Relaxed structures from a DFT study of C2H6 adsorbed on bare W(110)

They can include metastable forms and reference structures, such as a clean host or a free molecule. Learned potentials proposed many of the starting structures, and made any amorphous part.

A slab (C2H6W64), relaxed in r2SCAN+rVV10 with the first 32 atoms held:
72
Lattice="10.9511 0 0 -3.6504 10.3248 0 0 0 28" pbc="T T F"
W 0.913 1.291 5
W 3.65 1.291 5
W 6.388 1.291 5
W 9.126 1.291 5
W 0 3.872 5
W 2.738 3.872 5
W 5.476 3.872 5
W 8.213 3.872 5
W -0.913 6.453 5
W 1.825 6.453 5
W 4.563 6.453 5
W 7.301 6.453 5
W -1.825 9.034 5
W 0.913 9.034 5
W 3.65 9.034 5
W 6.388 9.034 5
W 0 0 7.235
W 2.738 0 7.235
W 5.476 0 7.235
W 8.213 0 7.235
W -0.913 2.581 7.235
W 1.825 2.581 7.235
W 4.563 2.581 7.235
W 7.301 2.581 7.235
W -1.825 5.162 7.235
W 0.913 5.162 7.235
W 3.65 5.162 7.235
W 6.388 5.162 7.235
W -2.738 7.744 7.235
W 0 7.744 7.235
W 2.738 7.744 7.235
W 5.476 7.744 7.235
W 0.913 1.291 9.479
W 3.652 1.29 9.476
W 6.389 1.291 9.478
W 9.127 1.291 9.481
W 0 3.873 9.479
W 2.738 3.874 9.479
W 5.475 3.872 9.477
W 8.213 3.872 9.476
W -0.912 6.452 9.477
W 1.825 6.451 9.479
W 4.563 6.452 9.479
W 7.301 6.453 9.476
W -1.826 9.034 9.478
W 0.912 9.035 9.476
W 3.65 9.034 9.479
W 6.388 9.033 9.48
W 5.475 0.002 11.642
W 8.214 0.001 11.645
W 1.823 2.57 11.629
W 4.562 2.576 11.637
W 7.299 2.581 11.642
W 10.035 2.577 11.639
W 6.394 5.163 11.637
W 9.12 5.161 11.637
W -2.736 7.744 11.642
W 0.001 7.749 11.637
W 5.479 7.748 11.639
W 2.74 7.755 11.63
W -0.912 10.322 11.642
W 7.3 10.323 11.645
W 0.904 5.163 11.653
W 3.659 5.162 11.651
H 3.558 4.935 14.089
H 1.008 5.386 14.076
H 1.435 3.846 14.849
C 1.549 4.928 14.927
C 3.001 5.354 14.949
H 3.116 6.439 14.921
H 3.52 4.974 15.832
H 1.013 5.267 15.816

A slab (C2H6W64), relaxed in r2SCAN+rVV10 with the first 32 atoms held:
72
Lattice="10.9511 0 0 -3.6504 10.3248 0 0 0 28" pbc="T T F"
W 0.913 1.291 5
W 3.65 1.291 5
W 6.388 1.291 5
W 9.126 1.291 5
W 0 3.872 5
W 2.738 3.872 5
W 5.476 3.872 5
W 8.213 3.872 5
W -0.913 6.453 5
W 1.825 6.453 5
W 4.563 6.453 5
W 7.301 6.453 5
W -1.825 9.034 5
W 0.913 9.034 5
W 3.65 9.034 5
W 6.388 9.034 5
W 0 0 7.235
W 2.738 0 7.235
W 5.476 0 7.235
W 8.213 0 7.235
W -0.913 2.581 7.235
W 1.825 2.581 7.235
W 4.563 2.581 7.235
W 7.301 2.581 7.235
W -1.825 5.162 7.235
W 0.913 5.162 7.235
W 3.65 5.162 7.235
W 6.388 5.162 7.235
W -2.738 7.744 7.235
W 0 7.744 7.235
W 2.738 7.744 7.235
W 5.476 7.744 7.235
W 0.913 1.292 9.479
W 3.652 1.291 9.479
W 6.388 1.291 9.477
W 9.126 1.29 9.478
W -0.001 3.873 9.476
W 2.74 3.873 9.479
W 5.474 3.871 9.479
W 8.214 3.871 9.476
W -0.913 6.454 9.478
W 1.826 6.452 9.478
W 4.562 6.453 9.479
W 7.301 6.452 9.479
W -1.825 9.035 9.48
W 0.913 9.034 9.476
W 3.65 9.035 9.477
W 6.388 9.033 9.481
W 8.213 0.002 11.642
W 10.95 -0.001 11.645
W 1.816 2.575 11.63
W 4.566 2.573 11.65
W 7.305 2.584 11.637
W 10.036 2.581 11.642
W -1.823 5.162 11.642
W 0.908 5.16 11.636
W 6.399 5.168 11.629
W -2.737 7.745 11.645
W 0 7.742 11.642
W 5.479 7.748 11.639
W 2.737 7.75 11.637
W -0.915 10.32 11.64
W 1.826 10.319 11.638
W 3.647 5.17 11.655
H 4.74 2.767 14.117
H 3.438 5.003 14.052
H 5.029 5.153 14.832
H 3.176 2.682 14.949
C 4.053 4.673 14.914
C 4.155 3.163 14.969
H 3.543 5.078 15.791
H 4.686 2.828 15.862

A slab (C2H6W64), relaxed in r2SCAN+rVV10 with the first 32 atoms held:
72
Lattice="10.9511 0 0 -3.6504 10.3248 0 0 0 28" pbc="T T F"
W 0.913 1.291 5
W 3.65 1.291 5
W 6.388 1.291 5
W 9.126 1.291 5
W 0 3.872 5
W 2.738 3.872 5
W 5.476 3.872 5
W 8.213 3.872 5
W -0.913 6.453 5
W 1.825 6.453 5
W 4.563 6.453 5
W 7.301 6.453 5
W -1.825 9.034 5
W 0.913 9.034 5
W 3.65 9.034 5
W 6.388 9.034 5
W 0 0 7.235
W 2.738 0 7.235
W 5.476 0 7.235
W 8.213 0 7.235
W -0.913 2.581 7.235
W 1.825 2.581 7.235
W 4.563 2.581 7.235
W 7.301 2.581 7.235
W -1.825 5.162 7.235
W 0.913 5.162 7.235
W 3.65 5.162 7.235
W 6.388 5.162 7.235
W -2.738 7.744 7.235
W 0 7.744 7.235
W 2.738 7.744 7.235
W 5.476 7.744 7.235
W 0.914 1.292 9.481
W 3.651 1.29 9.477
W 6.389 1.29 9.476
W 9.126 1.29 9.48
W -0.001 3.872 9.477
W 2.739 3.873 9.479
W 5.473 3.874 9.479
W 8.214 3.871 9.476
W -0.913 6.454 9.476
W 1.829 6.451 9.479
W 4.562 6.452 9.479
W 7.302 6.453 9.477
W -1.825 9.034 9.48
W 0.912 9.034 9.476
W 3.65 9.035 9.477
W 6.388 9.033 9.48
W 0 0 11.647
W 5.476 -0.001 11.642
W 8.214 0.002 11.642
W 1.821 2.576 11.638
W 4.565 2.568 11.627
W 7.3 2.582 11.642
W 10.037 2.581 11.642
W -1.825 5.163 11.642
W 0.902 5.16 11.63
W 6.401 5.165 11.63
W -2.735 7.745 11.642
W 0.001 7.743 11.642
W 2.737 7.754 11.631
W 5.48 7.75 11.636
W -0.912 10.322 11.642
W 3.65 5.162 11.68
H 4.061 4.767 13.845
H 2.938 6.007 14.524
H 1.947 3.711 14.794
C 3.565 5.149 14.773
C 2.783 4.025 15.425
H 4.401 5.503 15.38
H 3.413 3.151 15.6
H 2.374 4.346 16.384

A slab (C2H6W64), relaxed in r2SCAN+rVV10 with the first 32 atoms held:
72
Lattice="10.9511 0 0 -3.6504 10.3248 0 0 0 28" pbc="T T F"
W 0.913 1.291 5
W 3.65 1.291 5
W 6.388 1.291 5
W 9.126 1.291 5
W 0 3.872 5
W 2.738 3.872 5
W 5.476 3.872 5
W 8.213 3.872 5
W -0.913 6.453 5
W 1.825 6.453 5
W 4.563 6.453 5
W 7.301 6.453 5
W -1.825 9.034 5
W 0.913 9.034 5
W 3.65 9.034 5
W 6.388 9.034 5
W 0 0 7.235
W 2.738 0 7.235
W 5.476 0 7.235
W 8.213 0 7.235
W -0.913 2.581 7.235
W 1.825 2.581 7.235
W 4.563 2.581 7.235
W 7.301 2.581 7.235
W -1.825 5.162 7.235
W 0.913 5.162 7.235
W 3.65 5.162 7.235
W 6.388 5.162 7.235
W -2.738 7.744 7.235
W 0 7.744 7.235
W 2.738 7.744 7.235
W 5.476 7.744 7.235
W 0.913 1.291 9.479
W 3.651 1.29 9.476
W 6.389 1.291 9.478
W 9.127 1.291 9.481
W 0 3.873 9.479
W 2.737 3.874 9.479
W 5.475 3.872 9.477
W 8.213 3.872 9.477
W -0.911 6.452 9.478
W 1.825 6.451 9.479
W 4.563 6.452 9.479
W 7.301 6.453 9.476
W -1.826 9.034 9.478
W 0.912 9.035 9.476
W 3.649 9.034 9.479
W 6.388 9.033 9.481
W 5.475 0.002 11.642
W 8.214 0.001 11.646
W 1.824 2.569 11.629
W 4.562 2.577 11.638
W 7.299 2.581 11.642
W 10.035 2.576 11.639
W 3.66 5.162 11.649
W 6.394 5.163 11.638
W 9.119 5.161 11.637
W -2.736 7.743 11.642
W 0.001 7.75 11.636
W 5.479 7.748 11.64
W 2.74 7.754 11.63
W -0.912 10.323 11.642
W 7.3 10.323 11.645
W 0.905 5.163 11.656
H 0.98 5.428 14.029
H 3.521 4.941 14.134
H 1.355 3.874 14.811
C 1.483 4.954 14.897
C 2.939 5.36 14.976
H 3.067 6.443 14.959
H 0.916 5.3 15.764
H 3.416 4.971 15.878

A slab (C2H6W64), relaxed in rev-vdW-DF2 with the first 32 atoms held:
72
Lattice="10.9873 0 0 -3.6624 10.3589 0 0 0 28.0924" pbc="T T F"
W 0.916 1.295 5.016
W 3.662 1.295 5.016
W 6.409 1.295 5.016
W 9.156 1.295 5.016
W 0 3.885 5.016
W 2.747 3.885 5.016
W 5.494 3.885 5.016
W 8.24 3.885 5.016
W -0.916 6.474 5.016
W 1.831 6.474 5.016
W 4.578 6.474 5.016
W 7.325 6.474 5.016
W -1.831 9.064 5.016
W 0.916 9.064 5.016
W 3.662 9.064 5.016
W 6.409 9.064 5.016
W 0 0 7.259
W 2.747 0 7.259
W 5.494 0 7.259
W 8.24 0 7.259
W -0.916 2.59 7.259
W 1.831 2.59 7.259
W 4.578 2.59 7.259
W 7.325 2.59 7.259
W -1.831 5.179 7.259
W 0.916 5.179 7.259
W 3.662 5.179 7.259
W 6.409 5.179 7.259
W -2.747 7.77 7.259
W 0 7.77 7.259
W 2.747 7.77 7.259
W 5.494 7.77 7.259
W 0.916 1.295 9.505
W 3.664 1.295 9.506
W 6.409 1.295 9.504
W 9.157 1.294 9.504
W 0 3.885 9.504
W 2.749 3.885 9.506
W 5.493 3.883 9.506
W 8.242 3.884 9.504
W -0.916 6.475 9.505
W 1.832 6.474 9.504
W 4.577 6.474 9.505
W 7.325 6.473 9.506
W -1.83 9.065 9.507
W 0.916 9.063 9.504
W 3.663 9.064 9.504
W 6.409 9.063 9.507
W 0 -0.001 11.676
W 8.24 0.001 11.673
W -0.916 2.59 11.674
W 1.825 2.586 11.665
W 4.581 2.585 11.684
W 7.33 2.592 11.668
W -1.829 5.179 11.674
W 0.914 5.178 11.672
W 3.661 5.187 11.675
W 6.416 5.184 11.665
W -2.746 7.77 11.677
W 0.001 7.768 11.674
W 2.747 7.772 11.672
W 5.496 7.772 11.673
W -0.918 10.355 11.672
W 1.832 10.353 11.669
H 4.827 2.703 14.137
H 3.616 4.956 14.352
H 3.296 2.537 15.041
C 4.289 3.007 15.067
C 4.21 4.521 15.181
H 5.205 4.988 15.151
H 4.865 2.559 15.891
H 3.713 4.83 16.113

A slab (C2H6W64), relaxed in vdW-DF2 with the first 32 atoms held:
72
Lattice="11.2424 0 0 -3.7475 10.5994 0 0 0 28.7448" pbc="T T F"
W 0.937 1.325 5.133
W 3.747 1.325 5.133
W 6.558 1.325 5.133
W 9.369 1.325 5.133
W 0 3.975 5.133
W 2.811 3.975 5.133
W 5.622 3.975 5.133
W 8.431 3.975 5.133
W -0.937 6.625 5.133
W 1.873 6.625 5.133
W 4.684 6.625 5.133
W 7.495 6.625 5.133
W -1.874 9.274 5.133
W 0.937 9.274 5.133
W 3.747 9.274 5.133
W 6.558 9.274 5.133
W 0 0 7.428
W 2.811 0 7.428
W 5.622 0 7.428
W 8.431 0 7.428
W -0.937 2.65 7.428
W 1.873 2.65 7.428
W 4.684 2.65 7.428
W 7.495 2.65 7.428
W -1.874 5.299 7.428
W 0.937 5.299 7.428
W 3.747 5.299 7.428
W 6.558 5.299 7.428
W -2.811 7.95 7.428
W 0 7.95 7.428
W 2.811 7.95 7.428
W 5.622 7.95 7.428
W 0.937 1.325 9.73
W 3.748 1.325 9.73
W 6.559 1.324 9.729
W 9.369 1.324 9.73
W 0 3.975 9.73
W 2.811 3.975 9.73
W 5.621 3.974 9.729
W 8.432 3.974 9.729
W -0.937 6.625 9.73
W 1.873 6.625 9.729
W 4.684 6.625 9.73
W 7.495 6.624 9.73
W -1.873 9.275 9.73
W 0.937 9.274 9.73
W 3.748 9.274 9.729
W 6.558 9.274 9.73
W 8.432 0 11.949
W -0.937 2.65 11.95
W 1.872 2.648 11.947
W 4.686 2.647 11.949
W 7.496 2.65 11.948
W -1.873 5.3 11.95
W 0.936 5.299 11.949
W 3.747 5.302 11.948
W 6.561 5.301 11.946
W 0 7.949 11.95
W 2.81 7.951 11.949
W 5.622 7.95 11.949
W -0.938 10.598 11.949
W 1.874 10.597 11.948
W 0 0 11.95
W -2.81 7.95 11.95
H 4.887 2.774 15.036
H 3.748 5.057 15.113
H 5.366 5.14 15.813
C 4.373 4.699 15.938
C 4.439 3.163 15.958
H 3.444 2.721 16.051
H 5.047 2.802 16.791
H 3.945 5.09 16.864
